Relaxed point defects in Nd2As4O9 (P-1)

Each is one defect in a periodic cell, named by the atoms that it adds and removes. Nearby atoms may have rearranged, and its site needn't be the most stable one. Unless it was free, the lattice is the bulk crystal's, which may come from another functional.

One O vacancy (As24Nd12O53, charge +2), loosely relaxed in r2SCAN:
89
Lattice="-2.6585 -5.751 -9.2656 -8.8332 7.4387 0.0516 0.4095 9.1345 -9.2496" pbc="T T T"
As -8.46 8.685 -17.627
O -1.868 4.754 -16.275
O -8.892 9.108 -16.001
As -5.777 7.2 -15.812
As -5.364 3.981 -15.72
O -2.539 0.705 -15.455
O -4.811 5.712 -15.235
O -4.062 3.139 -14.926
Nd -9.44 6.825 -14.919
Nd -10.559 10.308 -14.671
O -6.899 7.288 -14.426
O -6.423 3.852 -14.29
O -8.376 11.26 -14.331
O -1.728 5.307 -13.269
O -9.243 8.591 -13.304
O -8.877 5.1 -13.198
Nd -5.114 1.993 -13.077
Nd -6.997 9.555 -13.07
O -4.425 9.665 -12.865
Nd -8.087 13.04 -12.762
O -2.779 1.998 -12.665
Nd -6.365 5.642 -12.7
O -2.452 7.858 -12.712
O -10.934 6.736 -12.527
O -6.188 11.685 -12.373
O -4.168 5.794 -12.277
As -10.044 5.221 -11.852
As -2.529 6.025 -11.869
As -10.354 8.455 -11.915
As -3.486 8.939 -11.651
O -5.046 0.073 -11.562
O -8.591 10.698 -11.592
O -6.222 3.419 -11.539
O -6.763 7.774 -11.479
O -4.624 -2.227 -10.526
O -6.825 5.528 -10.282
O -8.298 12.869 -10.281
As -7.153 3.711 -10.088
As -5.326 -0.544 -9.968
As -9.03 11.199 -9.996
As -7.302 7.282 -9.885
As -8.786 14.578 -9.777
O -3.421 -4.53 -9.573
O -7.148 15.155 -9.316
O -3.918 0.101 -9.055
O -7.745 10.514 -8.926
O -5.973 3.25 -8.829
As -4.226 3.738 -8.767
O -5.925 7.763 -8.85
As -2.277 -0.492 -8.566
As -10.819 3.555 -8.621
As -6.044 11.012 -8.597
As -4.244 7.185 -8.501
O -2.764 -2.252 -8.278
O -4.633 5.425 -8.195
O -6.467 12.74 -8.1
O -4.003 3.234 -7.11
O -2.405 -0.127 -6.867
O -6.008 10.562 -6.913
O -4.271 7.502 -6.796
As -1.217 5.47 -6.656
As -7.793 2.338 -6.557
As -8.129 5.546 -6.552
As -0.831 2.178 -6.517
O -6.773 6.498 -6.081
O -4.846 -0.971 -6.03
O -6.478 1.377 -5.955
O -0.363 3.946 -5.928
O -7.215 4.029 -5.919
Nd -2.908 -2.345 -5.802
Nd -4.156 1.291 -5.808
O -8.36 8.752 -5.752
Nd -4.833 5.205 -5.747
Nd -6.009 8.67 -5.473
O -2.336 5.652 -5.261
O -9.236 5.668 -5.152
O -1.925 1.934 -5.079
O -4.192 3.466 -4.154
O -4.658 6.955 -4.094
Nd -1.725 3.903 -3.713
Nd -9.287 7.741 -3.675
O -6.99 7.728 -3.358
O -6.226 5.05 -3.282
O -8.721 9.967 -3.069
As -5.245 3.533 -2.717
As -5.729 6.748 -2.675
O -2.505 1.117 -2.261
O -9.11 5.929 -2.199
As -2.386 1.884 -0.609

One O vacancy (As24Nd12O53, charge +1, atomic moments summing to 0.6 μB), loosely relaxed in r2SCAN:
89
Lattice="-2.6585 -5.751 -9.2656 -8.8332 7.4387 0.0516 0.4095 9.1345 -9.2496" pbc="T T T"
As -8.647 8.809 -17.708
O -1.843 4.857 -16.206
O -8.815 9.204 -16.028
As -5.763 7.238 -15.781
As -5.318 4.045 -15.741
O -2.46 0.796 -15.437
O -4.792 5.76 -15.141
O -4.059 3.109 -15.015
Nd -9.364 6.904 -14.926
Nd -10.547 10.385 -14.667
O -6.861 7.346 -14.376
O -6.422 3.896 -14.344
O -8.347 11.325 -14.311
O -8.859 5.134 -13.28
O -1.856 5.221 -13.267
O -9.212 8.644 -13.305
Nd -5.07 2.186 -12.978
Nd -7.004 9.601 -12.949
O -2.731 1.978 -12.665
Nd -6.258 5.649 -12.723
Nd -8.133 13.083 -12.721
O -4.652 9.477 -12.635
O -10.854 6.76 -12.472
O -3.902 6.845 -12.533
O -4.3 4.353 -12.259
O -6.202 11.778 -12.259
As -9.949 5.217 -11.874
As -2.948 5.35 -11.866
As -10.293 8.489 -11.891
As -3.406 8.541 -11.897
O -6.768 3.371 -11.623
O -8.665 10.823 -11.586
O -5.052 0.247 -11.518
O -6.937 7.697 -11.463
O -4.683 -2.031 -10.438
O -6.51 5.507 -10.261
O -8.429 12.989 -10.262
As -7.093 3.775 -9.969
As -9.058 11.271 -9.959
As -5.118 -0.27 -9.866
As -0.202 7.251 -9.895
As -7.136 7.191 -9.806
O -3.626 -4.378 -9.378
O -3.47 0.251 -9.375
O -5.661 3.062 -9.13
O -5.616 7.812 -9.084
O -7.528 15.283 -9.065
O -7.688 10.582 -9.009
As -10.898 3.635 -8.564
As -4.042 3.672 -8.631
As -6.014 11.137 -8.639
As -2.053 -0.408 -8.476
As -4.073 7.079 -8.483
O -2.696 -2.121 -8.184
O -4.628 5.352 -8.136
O -6.534 12.831 -8.118
O -4.064 3.175 -6.956
O -5.959 10.648 -6.968
O -2.375 0.037 -6.83
O -4.226 7.495 -6.812
As -8.057 5.495 -6.58
As -1.156 5.582 -6.613
As -7.682 2.312 -6.486
As -0.81 2.369 -6.525
O -4.818 -0.899 -6.128
O -6.747 6.53 -6.148
O -7.112 4.04 -5.907
O -0.252 4.074 -5.92
O -8.318 8.872 -5.86
O -6.407 1.392 -5.768
Nd -2.895 -2.22 -5.682
Nd -4.804 5.217 -5.676
Nd -4.066 1.27 -5.476
Nd -5.95 8.716 -5.542
O -9.182 5.644 -5.188
O -2.264 5.72 -5.216
O -1.832 2.163 -5.046
O -4.597 6.995 -4.112
O -2.683 -0.376 -4.024
O -4.142 3.499 -3.979
Nd -9.222 7.821 -3.879
Nd -1.64 4.069 -3.616
O -6.931 7.81 -3.449
O -6.224 5.13 -3.293
O -8.698 10.012 -3.015
As -5.683 6.862 -2.706
As -5.276 3.657 -2.599
O -9.195 6.042 -2.251
As -2.532 2.195 -0.315

One Nd vacancy (As24Nd11O54, charge -3), loosely relaxed in r2SCAN:
89
Lattice="-2.6585 -5.751 -9.2656 -8.8332 7.4387 0.0516 0.4095 9.1345 -9.2496" pbc="T T T"
As -8.506 8.74 -17.668
O -8.892 9.169 -16.043
As -5.857 7.165 -15.914
As -5.393 4.072 -15.751
O -2.529 0.823 -15.465
O -4.108 3.141 -15.051
O -4.98 5.749 -15.094
Nd -9.427 6.932 -14.915
Nd -1.77 3.078 -14.765
O -6.923 7.407 -14.446
O -6.481 3.809 -14.338
O -8.348 11.36 -14.338
O -8.8 5.194 -13.297
O -9.258 8.703 -13.348
O -1.817 4.999 -13.102
Nd -5.113 2.138 -13.024
Nd -7.014 9.596 -13.017
Nd -6.213 5.67 -12.842
O -4.721 9.316 -12.763
O -2.789 1.971 -12.69
Nd -8.292 13.084 -12.713
O -10.849 6.79 -12.527
O -3.991 6.739 -12.415
O -4.364 4.268 -12.289
O -6.286 11.764 -12.236
As -3.394 8.458 -12.006
As -9.895 5.3 -11.894
As -10.33 8.518 -11.928
As -3.003 5.263 -11.842
O -6.828 3.309 -11.64
O -5.087 0.231 -11.547
O -7.002 7.671 -11.493
O -8.658 10.694 -11.536
O -8.958 15.137 -11.37
O -4.576 -1.942 -10.337
O -6.453 5.478 -10.329
O -8.463 12.904 -10.252
As -7.059 3.768 -9.997
As -5.073 -0.235 -9.858
As -9.02 11.169 -9.926
As -7.049 7.154 -9.835
As -0.075 7.192 -9.767
O -3.412 0.282 -9.458
O -7.207 15.137 -9.389
O -5.449 7.76 -9.264
O -3.767 -4.36 -9.197
O -5.595 3.042 -9.216
O -7.596 10.5 -9.035
As -3.979 3.6 -8.637
As -10.962 3.753 -8.634
As -5.956 11.085 -8.582
As -2.038 -0.508 -8.514
As -3.968 7.058 -8.489
O -4.519 5.317 -8.186
O -2.764 -2.09 -8.052
O -6.514 12.783 -8.128
O -10.823 2.884 -7.18
O -2.237 0.345 -7.031
O -4.084 3.118 -6.974
O -5.997 10.601 -6.914
O -4.24 7.469 -6.835
O -5.057 -0.801 -6.571
As -0.835 2.262 -6.563
As -1.171 5.498 -6.579
As -7.657 2.361 -6.498
As -8.12 5.606 -6.481
O -6.668 6.553 -6.318
O -7.109 4.083 -5.998
O -0.234 4.064 -5.887
O -8.378 8.778 -5.805
O -6.381 1.5 -5.719
Nd -4.816 5.162 -5.724
Nd -4.04 1.002 -5.582
Nd -6.012 8.669 -5.464
O -2.311 5.645 -5.206
O -1.887 2.15 -5.13
O -8.875 5.786 -4.925
O -2.731 -0.472 -4.12
O -4.668 6.939 -4.129
O -4.234 3.534 -4.004
Nd -0.568 0.411 -3.766
Nd -1.702 3.918 -3.543
O -6.996 7.772 -3.398
O -6.316 5.107 -3.27
O -8.578 10.051 -3.047
As -5.737 6.811 -2.7
As -5.346 3.644 -2.622
O -2.216 1.706 -2.417
As -2.524 2.092 -0.757

One Nd vacancy (As24Nd11O54, charge -2, atomic moments summing to 0.8 μB), loosely relaxed in r2SCAN:
89
Lattice="-2.6585 -5.751 -9.2656 -8.8332 7.4387 0.0516 0.4095 9.1345 -9.2496" pbc="T T T"
As -8.509 8.737 -17.667
O -8.895 9.166 -16.041
As -5.818 7.166 -15.877
As -5.392 4.059 -15.746
O -2.529 0.818 -15.46
O -4.103 3.135 -15.054
O -4.963 5.742 -15.078
Nd -9.433 6.923 -14.918
Nd -1.765 3.051 -14.751
O -6.916 7.403 -14.454
O -6.481 3.806 -14.339
O -8.351 11.357 -14.335
O -8.806 5.192 -13.27
O -9.259 8.693 -13.346
O -1.814 5.003 -13.115
Nd -5.116 2.129 -13.028
Nd -7.028 9.598 -13.008
Nd -6.245 5.652 -12.828
O -4.719 9.324 -12.771
O -2.787 1.972 -12.683
Nd -8.283 13.088 -12.711
O -10.856 6.787 -12.516
O -3.98 6.739 -12.425
O -4.372 4.27 -12.308
O -6.284 11.758 -12.232
As -3.393 8.455 -12.053
As -3.005 5.247 -11.869
As -9.918 5.295 -11.882
As -10.328 8.518 -11.923
O -6.826 3.307 -11.641
O -5.097 0.225 -11.546
O -7.001 7.667 -11.499
O -8.668 10.695 -11.536
O -8.965 15.137 -11.37
O -4.577 -1.944 -10.338
O -6.451 5.475 -10.331
O -8.465 12.903 -10.253
As -7.049 3.762 -9.994
As -5.086 -0.234 -9.861
As -9.023 11.171 -9.923
As -7.045 7.156 -9.838
As -0.076 7.187 -9.767
O -3.425 0.29 -9.457
O -7.21 15.137 -9.385
O -5.443 7.766 -9.28
O -3.754 -4.354 -9.204
O -5.577 3.038 -9.228
O -7.601 10.499 -9.032
As -2.145 -3.679 -8.66
As -3.97 3.613 -8.644
As -5.96 11.08 -8.58
As -2.059 -0.476 -8.513
As -3.97 7.059 -8.502
O -4.525 5.324 -8.191
O -2.764 -2.073 -8.059
O -6.511 12.781 -8.126
O -10.812 2.893 -7.167
O -2.238 0.366 -7.03
O -4.079 3.127 -6.981
O -5.996 10.605 -6.908
O -4.228 7.481 -6.848
As -0.824 2.275 -6.555
As -1.176 5.502 -6.578
O -5.018 -0.805 -6.525
As -7.661 2.358 -6.497
As -8.119 5.604 -6.483
O -6.668 6.553 -6.329
O -7.114 4.082 -5.998
O -0.237 4.067 -5.881
O -8.373 8.784 -5.8
O -6.385 1.494 -5.718
Nd -4.818 5.166 -5.734
Nd -4.037 1.058 -5.581
Nd -6.012 8.665 -5.474
O -2.311 5.647 -5.202
O -1.882 2.152 -5.123
O -8.872 5.788 -4.927
O -2.723 -0.476 -4.149
O -4.671 6.937 -4.133
O -4.237 3.52 -4.014
Nd -0.554 0.406 -3.77
Nd -1.71 3.921 -3.553
O -6.992 7.769 -3.397
O -6.308 5.1 -3.271
O -8.596 10.046 -3.044
As -5.733 6.809 -2.697
As -5.342 3.637 -2.624
O -2.245 1.687 -2.406
As -2.516 2.103 -0.753

One As vacancy (As23Nd12O54, charge -3), loosely relaxed in r2SCAN:
89
Lattice="-2.6585 -5.751 -9.2656 -8.8332 7.4387 0.0516 0.4095 9.1345 -9.2496" pbc="T T T"
As -8.669 8.773 -17.752
O -1.686 4.854 -16.2
O -8.833 9.167 -16.074
As -5.357 3.984 -15.777
As -5.731 7.216 -15.846
O -2.47 0.835 -15.465
O -4.829 5.714 -15.231
O -4.054 3.119 -15.023
Nd -9.369 6.903 -14.95
Nd -2.505 6.85 -14.688
Nd -10.523 10.416 -14.664
O -6.828 7.332 -14.442
O -6.41 3.867 -14.338
O -8.283 11.292 -14.336
O -9.173 8.653 -13.357
O -8.787 5.185 -13.339
O -1.808 5.035 -13.217
Nd -5.091 2.129 -12.989
Nd -6.924 9.603 -13.036
O -2.717 1.945 -12.717
Nd -6.09 5.637 -12.749
Nd -8.019 13.102 -12.743
O -3.898 6.589 -12.649
O -4.563 10.019 -12.649
O -10.804 6.789 -12.496
O -6.28 11.747 -12.158
O -4.282 4.158 -12.098
As -9.841 5.275 -11.915
As -2.974 5.31 -11.851
As -10.254 8.502 -11.943
O -6.765 3.381 -11.634
O -8.652 10.69 -11.591
O -5.028 0.208 -11.523
O -6.856 7.719 -11.515
O -4.658 -1.973 -10.274
O -6.538 5.532 -10.273
O -8.475 12.914 -10.283
As -7.171 3.798 -10.017
As -9.081 11.189 -10.003
As -5.394 -0.323 -9.905
As -7.211 7.202 -9.889
As -0.254 7.17 -9.907
O -3.726 -4.336 -9.066
O -5.807 3.121 -9.051
O -7.557 15.204 -9.117
O -4.005 0.303 -8.994
O -5.808 7.802 -8.959
O -7.71 10.537 -9.007
As -2.327 -0.369 -8.703
As -2.13 -3.665 -8.562
As -4.141 3.708 -8.62
As -6.03 11.07 -8.643
As -4.191 7.086 -8.488
O -6.526 12.786 -8.154
O -4.696 5.381 -8.057
O -2.751 -2.023 -7.972
O -2.145 0.422 -7.212
O -4.092 3.194 -6.976
O -5.97 10.619 -6.968
O -4.212 7.571 -6.838
As -7.665 2.286 -6.553
As -0.732 2.363 -6.621
As -8.058 5.504 -6.604
As -1.138 5.533 -6.563
O -6.717 6.509 -6.192
O -4.815 -0.936 -6.112
O -7.089 3.994 -6.018
O -6.379 1.355 -5.875
O -0.132 4.112 -5.929
O -8.317 8.832 -5.864
Nd -3.926 1.199 -5.556
Nd -4.876 5.092 -5.505
Nd -5.977 8.679 -5.476
O -1.789 2.268 -5.196
O -9.124 5.572 -5.198
O -2.238 5.645 -5.159
O -2.534 -0.346 -4.566
O -4.625 6.987 -4.118
O -4.125 3.34 -4.043
Nd -0.565 0.421 -3.847
Nd -1.654 3.915 -3.52
O -6.433 5.236 -3.532
O -6.982 7.886 -3.455
O -8.564 10.075 -3.032
As -5.852 6.727 -2.789
As -4.952 2.468 -2.673
O -2.076 1.634 -2.362
O -9.262 5.985 -2.243
As -2.498 2.001 -0.737

One As vacancy (As23Nd12O54, charge -2, atomic moments summing to 0.8 μB), loosely relaxed in r2SCAN:
89
Lattice="-2.6585 -5.751 -9.2656 -8.8332 7.4387 0.0516 0.4095 9.1345 -9.2496" pbc="T T T"
As -8.676 8.775 -17.762
O -1.697 4.86 -16.196
O -8.825 9.174 -16.084
As -5.349 3.981 -15.778
As -5.731 7.214 -15.85
O -2.47 0.823 -15.464
O -4.826 5.714 -15.231
O -4.048 3.119 -15.019
Nd -9.366 6.901 -14.957
Nd -2.513 6.83 -14.702
Nd -10.522 10.404 -14.672
O -6.828 7.33 -14.446
O -6.404 3.863 -14.339
O -8.286 11.288 -14.333
O -9.17 8.648 -13.362
O -8.78 5.185 -13.336
O -1.809 5.036 -13.218
Nd -5.074 2.138 -12.98
Nd -6.939 9.586 -13.043
Nd -6.1 5.635 -12.752
O -2.71 1.951 -12.717
O -3.889 6.598 -12.665
O -4.554 10.006 -12.685
Nd -8.042 13.083 -12.734
O -10.802 6.787 -12.502
O -6.274 11.735 -12.156
O -4.285 4.172 -12.088
As -9.838 5.28 -11.916
As -2.974 5.319 -11.858
As -10.249 8.503 -11.946
O -6.771 3.365 -11.631
O -8.651 10.692 -11.592
O -5.005 0.224 -11.51
O -6.853 7.718 -11.514
O -4.641 -1.959 -10.274
O -6.544 5.53 -10.281
O -8.479 12.913 -10.282
As -7.174 3.797 -10.016
As -9.082 11.185 -10.001
As -5.385 -0.311 -9.897
As -7.229 7.197 -9.894
As -0.262 7.166 -9.907
O -3.73 -4.331 -9.075
O -5.809 3.121 -9.051
O -7.572 15.205 -9.109
O -4.007 0.305 -8.952
O -7.712 10.538 -9.006
O -5.839 7.798 -8.941
As -2.327 -0.37 -8.688
As -6.032 11.076 -8.653
As -2.133 -3.671 -8.562
As -4.147 3.72 -8.641
As -4.213 7.093 -8.498
O -6.525 12.79 -8.159
O -4.712 5.386 -8.068
O -2.748 -2.025 -7.976
O -2.134 0.387 -7.168
O -4.076 3.203 -6.994
O -5.964 10.622 -6.977
O -4.217 7.562 -6.84
As -0.728 2.352 -6.604
As -8.051 5.514 -6.574
As -1.141 5.531 -6.567
As -7.67 2.293 -6.547
O -4.816 -0.941 -6.106
O -6.71 6.511 -6.135
O -7.091 4.001 -5.994
O -6.381 1.361 -5.877
O -0.138 4.098 -5.938
O -8.31 8.829 -5.842
Nd -3.94 1.21 -5.6
Nd -4.848 5.095 -5.54
Nd -5.965 8.703 -5.496
O -1.794 2.26 -5.188
O -9.134 5.576 -5.183
O -2.242 5.643 -5.162
O -2.544 -0.339 -4.563
O -4.618 6.984 -4.119
O -4.129 3.346 -4.049
Nd -0.558 0.434 -3.81
Nd -1.644 3.926 -3.523
O -6.422 5.224 -3.523
O -6.977 7.889 -3.446
O -8.559 10.073 -3.032
As -5.845 6.722 -2.825
As -4.948 2.447 -2.704
O -2.085 1.641 -2.361
O -9.262 5.984 -2.244
As -2.496 2.026 -0.736

One interstitial O atom (As24Nd12O55, charge -2), loosely relaxed in r2SCAN:
91
Lattice="-2.6585 -5.751 -9.2656 -8.8332 7.4387 0.0516 0.4095 9.1345 -9.2496" pbc="T T T"
As -8.28 8.437 -17.809
O -11.002 10.565 -17.696
O -8.826 8.979 -16.247
As -5.385 4.085 -15.808
As -5.701 7.219 -15.819
O -4.11 3.1 -15.189
Nd -10.572 10.306 -15.157
O -4.777 5.751 -15.135
Nd -9.431 6.791 -15.035
O -6.842 7.328 -14.457
O -6.439 3.885 -14.364
O -8.418 11.315 -14.391
O -9.197 8.593 -13.533
O -8.783 5.174 -13.285
O -1.888 5.382 -13.239
Nd -5.037 2.187 -13.115
Nd -7.042 9.558 -13.06
O -2.678 2.077 -13.004
Nd -6.246 5.644 -12.772
O -10.854 6.79 -12.631
O -4.692 9.482 -12.642
Nd -8.315 13.049 -12.631
O -4.309 4.33 -12.352
O -4.034 6.845 -12.414
O -6.339 11.743 -12.325
As -10.278 8.635 -12.119
As -9.874 5.412 -11.881
As -3.001 5.365 -11.869
As -3.437 8.542 -11.894
O -8.811 10.506 -11.733
O -6.744 3.348 -11.646
O -4.867 0.414 -11.55
O -6.999 7.675 -11.513
O -8.611 12.642 -10.383
O -4.657 -1.744 -10.293
O -6.51 5.493 -10.301
As -7.122 3.776 -10.016
As -9.007 10.984 -10.041
As -5.168 -0.016 -9.879
As -7.081 7.201 -9.842
O -6.844 14.642 -9.733
As -8.663 14.787 -9.493
O -7.437 10.28 -9.367
O -5.461 7.764 -9.276
O -3.678 0.556 -9.091
O -5.725 3.087 -9.095
As -2.362 -4.189 -8.704
O -4.188 -3.995 -8.747
As -4.067 3.631 -8.63
As -5.89 10.779 -8.632
As -2.105 -0.202 -8.454
As -4.009 7.059 -8.454
O -2.537 -1.852 -8.171
O -6.317 12.515 -8.195
O -4.604 5.341 -8.149
O -2.14 -4.095 -6.956
O -4.095 3.164 -6.953
O -6.165 10.37 -6.955
O -4.295 7.481 -6.804
O -2.302 0.243 -6.741
As -1.213 5.369 -6.637
As -7.71 2.369 -6.524
As -8.116 5.575 -6.491
As -0.812 2.191 -6.43
O 0.14 6.416 -6.381
O -4.803 -0.876 -6.137
O -6.729 6.532 -6.114
O -0.223 3.975 -5.915
O -7.145 4.061 -5.947
Nd -2.794 -2.133 -5.822
O -6.43 1.434 -5.816
Nd -4.819 5.192 -5.678
O -8.378 8.736 -5.605
Nd -4.073 1.284 -5.428
Nd -5.999 8.662 -5.359
O -2.269 5.617 -5.209
O -1.87 2.195 -4.985
O -9.156 5.69 -5.044
O -4.609 6.951 -4.092
O -2.723 -0.453 -4.026
O -4.25 3.471 -4.008
Nd -0.51 0.462 -3.546
Nd -1.614 3.996 -3.465
O -6.28 5.094 -3.339
O -6.961 7.732 -3.291
O -8.535 10.082 -2.911
As -5.682 6.753 -2.662
As -5.4 3.598 -2.647
O -2.139 1.769 -2.221
O -9.279 6.125 -1.936
As -2.702 2.33 -0.675

One interstitial O atom (As24Nd12O55, charge -1, atomic moments summing to 0.8 μB), loosely relaxed in r2SCAN:
91
Lattice="-2.6585 -5.751 -9.2656 -8.8332 7.4387 0.0516 0.4095 9.1345 -9.2496" pbc="T T T"
O -3.863 5.152 -17.989
O -2.303 3.034 -17.826
As -8.169 8.477 -17.727
O -1.83 4.96 -16.227
O -8.824 9.029 -16.224
As -5.402 4.067 -15.793
As -5.712 7.194 -15.806
O -4.128 3.077 -15.174
O -4.791 5.733 -15.114
Nd -10.599 10.293 -15.102
Nd -9.405 6.805 -15.007
O -6.862 7.327 -14.45
O -8.432 11.313 -14.384
O -6.453 3.883 -14.348
O -9.205 8.627 -13.482
O -8.791 5.185 -13.271
O -1.881 5.355 -13.237
Nd -5.056 2.189 -13.099
O -2.707 2.044 -12.991
Nd -7.045 9.585 -13.009
Nd -6.246 5.646 -12.758
O -4.684 9.479 -12.656
Nd -8.289 13.052 -12.666
O -10.856 6.81 -12.603
O -4.017 6.836 -12.43
O -4.306 4.324 -12.33
O -6.315 11.761 -12.317
As -10.323 8.594 -12.097
As -9.879 5.391 -11.87
As -2.996 5.357 -11.864
As -3.432 8.541 -11.903
O -8.771 10.717 -11.653
O -4.854 0.389 -11.565
O -6.756 3.354 -11.641
O -7.008 7.688 -11.496
O -4.733 -1.787 -10.329
O -6.519 5.498 -10.291
O -8.527 12.826 -10.278
As -7.131 3.778 -10.008
As -8.959 11.112 -9.96
As -5.207 -0.05 -9.91
As -7.076 7.204 -9.826
As -8.46 14.81 -9.589
O -7.401 10.377 -9.351
O -5.449 7.769 -9.283
O -3.717 0.445 -9.068
O -5.733 3.086 -9.097
As -2.463 -4.061 -8.708
As -4.073 3.629 -8.641
As -5.841 10.827 -8.602
As -2.143 -0.316 -8.486
As -4 7.061 -8.462
O -2.583 -1.999 -8.185
O -4.596 5.34 -8.158
O -6.26 12.575 -8.176
O -4.098 3.155 -6.965
O -6.148 10.419 -6.934
O -2.317 0.117 -6.786
O -4.296 7.483 -6.813
As -1.21 5.379 -6.653
As -0.794 2.213 -6.462
As -7.714 2.354 -6.512
As -8.122 5.557 -6.5
O 0.156 6.408 -6.385
O -4.814 -0.902 -6.127
O -6.741 6.525 -6.133
O -0.223 3.969 -5.939
O -7.158 4.05 -5.923
Nd -2.831 -2.179 -5.776
O -6.442 1.417 -5.793
Nd -4.825 5.187 -5.691
O -8.366 8.753 -5.639
Nd -4.077 1.26 -5.466
Nd -5.996 8.657 -5.377
O -2.266 5.607 -5.231
O -9.169 5.68 -5.056
O -1.868 2.168 -5.03
O -4.608 6.955 -4.115
O -2.715 -0.466 -4.035
O -4.225 3.475 -4.011
Nd -0.505 0.473 -3.61
Nd -1.646 3.981 -3.489
O -6.267 5.105 -3.342
O -6.961 7.74 -3.306
O -8.552 10.094 -2.943
As -5.376 3.618 -2.65
As -5.669 6.771 -2.678
O -2.124 1.721 -2.239
O -9.211 6.103 -1.98
As -2.765 2.281 -0.73
O -7.088 5.591 -0.478

One interstitial Nd atom (As24Nd13O54, charge +3), loosely relaxed in r2SCAN:
91
Lattice="-2.6585 -5.751 -9.2656 -8.8332 7.4387 0.0516 0.4095 9.1345 -9.2496" pbc="T T T"
As -8.585 8.663 -17.723
O -1.735 4.839 -16.214
O -8.865 9.137 -16.09
As -5.306 3.973 -15.864
As -5.643 7.272 -15.931
O -2.491 0.795 -15.437
O -4.774 5.716 -15.26
O -4.061 3.05 -15.119
Nd -9.397 6.908 -14.903
Nd -10.55 10.384 -14.712
O -6.816 7.349 -14.59
O -6.39 3.829 -14.43
O -8.344 11.321 -14.366
O -9.186 8.654 -13.371
O -1.851 5.123 -13.269
O -8.758 5.174 -13.312
Nd -7.006 9.592 -13.053
Nd -5.047 2.098 -12.994
Nd -6.102 5.641 -13
O -2.704 1.997 -12.698
O -4.663 9.434 -12.669
Nd -8.189 13.06 -12.724
O -3.855 6.773 -12.592
O -10.779 6.798 -12.511
O -4.294 4.276 -12.337
O -6.265 11.707 -12.27
As -3.353 8.516 -12.008
As -9.832 5.33 -11.861
As -2.956 5.261 -11.878
As -10.257 8.526 -11.941
O -6.845 3.194 -11.755
O -6.868 7.574 -11.72
O -8.763 10.779 -11.686
O -4.9 0.309 -11.392
O -8.994 15.078 -11.418
O -6.361 5.356 -10.52
O -8.449 12.867 -10.252
O -4.66 -1.876 -10.157
As -7.199 6.873 -10.206
As -7.072 3.659 -10.111
As -9.12 11.189 -10.054
As -0.179 7.131 -9.802
As -5.237 -0.143 -9.735
O -5.632 2.974 -9.275
O -7.36 15.109 -9.294
O -7.659 10.395 -9.225
As -2.202 -0.61 -9.133
O -5.941 7.633 -9.097
O -3.902 -4.276 -8.957
O -3.725 0.325 -8.856
As -2.196 -3.784 -8.622
As -4.066 3.63 -8.646
As -6.003 11.001 -8.646
As -4.261 7.05 -8.487
O -4.726 5.311 -8.176
O -6.521 12.637 -8.064
O -2.563 -2.044 -8.044
O -10.027 7.661 -7.954
Nd -7.882 8.384 -7.827
O -6.258 10.241 -7.078
O -4.146 3.169 -6.966
O -4.443 7.46 -6.826
As -8.209 5.417 -6.569
As -7.695 2.338 -6.531
As -1.239 5.612 -6.497
As -0.875 2.548 -6.31
O -6.977 6.666 -6.309
O -4.707 -0.902 -6.141
O -7.127 4.083 -5.881
O -6.431 1.381 -5.836
O -0.299 4.143 -5.71
Nd -4.894 5.205 -5.705
Nd -2.88 -2.351 -5.63
O -8.372 8.964 -5.63
Nd -4.16 1.316 -5.42
O -9.26 5.617 -5.16
O -2.321 5.723 -5.097
Nd -5.879 8.727 -5.111
O -1.941 2.187 -4.995
O -2.7 -0.409 -4.2
O -4.677 6.882 -4.058
O -4.256 3.499 -4.024
Nd -0.523 0.474 -3.578
Nd -1.691 4.005 -3.352
O -7.006 7.685 -3.261
O -6.32 5.061 -3.21
O -8.554 10.093 -2.919
As -5.334 3.58 -2.605
As -5.716 6.723 -2.59
O -2.178 1.73 -2.284
As -2.613 2.141 -0.65
